Relaxed surfaces of ZnTi4Hf3Sc8N16 (R3m)

Miller indices refer to the conventional cell with roughly a = 6.3 Å, c = 30.7 Å. A slab's termination, or an adsorbate's site, needn't be the most stable one. Unless it was free, the lattice is the bulk crystal's, which may come from another functional.

A (10-14) slab (9 Hf, 48 N, 24 Sc, 12 Ti and 3 Zn atoms), relaxed in r2SCAN with the first 32 atoms held:
96
Lattice="6.2601 0 0 0 12.5121 0 0 0 26.1771" pbc="T T F"
Sc 0 3.185 11.937
Zn 3.13 3.223 11.925
N 1.585 4.761 11.93
N 4.676 4.761 11.93
Hf 3.13 0.011 11.989
N 1.554 1.535 12.005
N 4.707 1.535 12.005
Sc 0 6.286 11.971
Ti 3.13 6.262 11.985
N 1.63 7.816 12.042
N 4.63 7.816 12.042
Sc 0 9.346 12.038
Ti 3.13 9.316 12.041
N 1.601 10.918 11.989
N 4.659 10.918 11.989
Sc 0 12.495 12.005
N 3.13 0.009 14.2
Hf 1.568 1.574 14.197
Hf 4.692 1.574 14.197
N 0 3.132 14.204
N 3.13 3.113 14.234
Sc 1.576 4.762 14.165
Sc 4.684 4.762 14.165
N 0 6.347 14.17
N 3.13 6.334 14.151
Ti 1.563 7.831 14.201
Ti 4.697 7.831 14.201
N 0 9.328 14.246
N 3.13 9.316 14.162
Sc 1.552 10.899 14.232
Sc 4.708 10.899 14.232
N 0 0.007 14.252
Sc 3.13 0.053 7.531
Zn 0 0.242 7.626
N 1.55 1.676 7.562
N 4.71 1.676 7.562
Sc 3.13 3.153 7.585
Sc 3.13 6.227 7.642
N 1.506 7.756 7.557
N 4.754 7.756 7.557
Hf 0 9.336 7.584
Sc 3.13 9.336 7.571
N 1.588 10.868 7.568
N 4.672 10.868 7.568
N 1.47 4.714 7.651
N 4.79 4.714 7.651
Ti 0 3.221 7.786
Ti 0 6.192 7.795
N 3.13 0 9.724
N 0 3.203 9.742
N 3.13 3.227 9.729
N 0 6.202 9.744
N 0 9.385 9.692
Hf 1.564 10.959 9.742
Hf 4.696 10.959 9.742
Sc 1.566 1.622 9.774
Sc 4.694 1.622 9.774
Ti 1.615 4.711 9.823
Ti 4.646 4.711 9.823
N 3.13 6.208 9.795
Sc 1.597 7.779 9.826
Sc 4.663 7.779 9.826
N 3.13 9.386 9.782
N 0 12.494 9.817
Zn 0 6.345 16.346
Hf 0 3.105 16.424
Sc 3.13 3.094 16.439
Sc 3.13 6.333 16.353
N 1.54 7.87 16.389
N 4.72 7.87 16.389
Ti 0 9.354 16.355
Sc 3.13 9.395 16.367
N 1.512 10.932 16.447
N 4.748 10.932 16.447
Ti 0 12.475 16.434
Sc 3.13 12.497 16.415
N 1.537 1.542 16.454
N 4.723 1.542 16.454
N 1.569 4.679 16.504
N 4.691 4.679 16.504
Ti 1.536 10.937 18.407
Ti 4.724 10.937 18.407
Sc 1.55 7.901 18.546
Sc 4.71 7.901 18.546
N 0 9.473 18.539
Sc 1.566 1.468 18.62
Sc 4.694 1.468 18.62
Hf 1.564 4.741 18.578
Hf 4.696 4.741 18.578
N 3.13 6.255 18.631
N 3.13 9.461 18.583
N 0 12.41 18.599
N 3.13 12.414 18.624
N 0 3.154 18.652
N 3.13 3.177 18.712
N 0 6.247 18.804

A (10-14) slab (9 Hf, 48 N, 24 Sc, 12 Ti and 3 Zn atoms), relaxed in r2SCAN with the first 32 atoms held:
96
Lattice="6.2601 0 0 0 12.5121 0 0 0 26.1659" pbc="T T F"
N 0 0.082 11.944
N 3.13 0.07 11.925
N 3.13 3.052 11.936
Sc 1.576 11.01 11.939
Sc 4.684 11.01 11.939
Ti 1.563 1.566 11.974
Ti 4.697 1.566 11.974
N 0 3.064 12.02
Sc 1.552 4.635 12.006
Sc 4.708 4.635 12.006
N 0 6.255 12.026
N 3.13 6.257 11.974
Hf 1.568 7.822 11.971
Hf 4.692 7.822 11.971
N 0 9.38 11.977
N 3.13 9.361 12.007
Zn 0 0.091 14.124
Sc 3.13 0.053 14.135
N 1.545 1.629 14.129
N 4.715 1.629 14.129
Ti 0 3.13 14.184
Sc 3.13 3.154 14.17
N 1.5 4.684 14.241
N 4.76 4.684 14.241
Ti 0 6.183 14.24
Sc 3.13 6.214 14.237
N 1.529 7.785 14.188
N 4.731 7.785 14.188
Hf 0 9.391 14.188
Sc 3.13 9.363 14.203
N 1.577 10.915 14.204
N 4.684 10.915 14.204
N 0 3.134 7.499
N 3.13 3.12 7.515
N 0 6.217 7.494
N 3.13 6.223 7.529
N 3.13 9.497 7.516
Sc 1.579 1.488 7.607
Sc 4.681 1.488 7.607
Hf 1.562 4.651 7.609
Hf 4.698 4.651 7.609
Sc 1.564 7.913 7.583
Sc 4.696 7.913 7.583
N 0 9.477 7.587
N 0 12.415 7.575
N 3.13 12.433 7.627
Ti 1.59 10.969 7.782
Ti 4.67 10.969 7.782
N 1.593 4.652 9.698
N 4.667 4.652 9.698
N 1.557 7.792 9.74
N 4.703 7.792 9.74
Zn 3.13 9.437 9.725
N 1.585 11.008 9.715
N 4.676 11.008 9.715
Sc 0 0.061 9.792
Ti 3.13 0.087 9.81
N 1.619 1.56 9.779
N 4.641 1.56 9.779
Ti 3.13 3.042 9.811
Sc 0 3.064 9.82
Sc 0 6.231 9.77
Hf 3.13 6.261 9.764
Sc 0 9.4 9.77
N 3.13 3.201 16.338
Sc 1.551 1.64 16.365
Sc 4.709 1.64 16.365
N 0 3.186 16.4
Ti 1.544 4.672 16.38
Ti 4.716 4.672 16.38
N 0 6.175 16.38
N 3.13 6.177 16.439
Sc 1.55 7.757 16.389
Sc 4.71 7.757 16.389
N 0 9.391 16.438
Hf 1.546 10.965 16.401
Hf 4.715 10.965 16.401
N 3.13 0.013 16.488
N 3.13 9.377 16.472
N 0 12.498 16.489
Ti 3.13 6.16 18.391
Zn 3.13 3.154 18.485
N 1.596 4.764 18.52
N 4.664 4.764 18.52
Sc 0 6.248 18.546
Ti 3.13 9.245 18.459
Sc 0 0.04 18.646
Hf 3.13 0.063 18.598
N 1.555 1.525 18.644
N 4.705 1.525 18.644
Sc 0 3.172 18.56
N 1.66 7.814 18.609
N 4.6 7.814 18.609
Sc 0 9.362 18.617
N 1.613 10.908 18.619
N 4.647 10.908 18.619
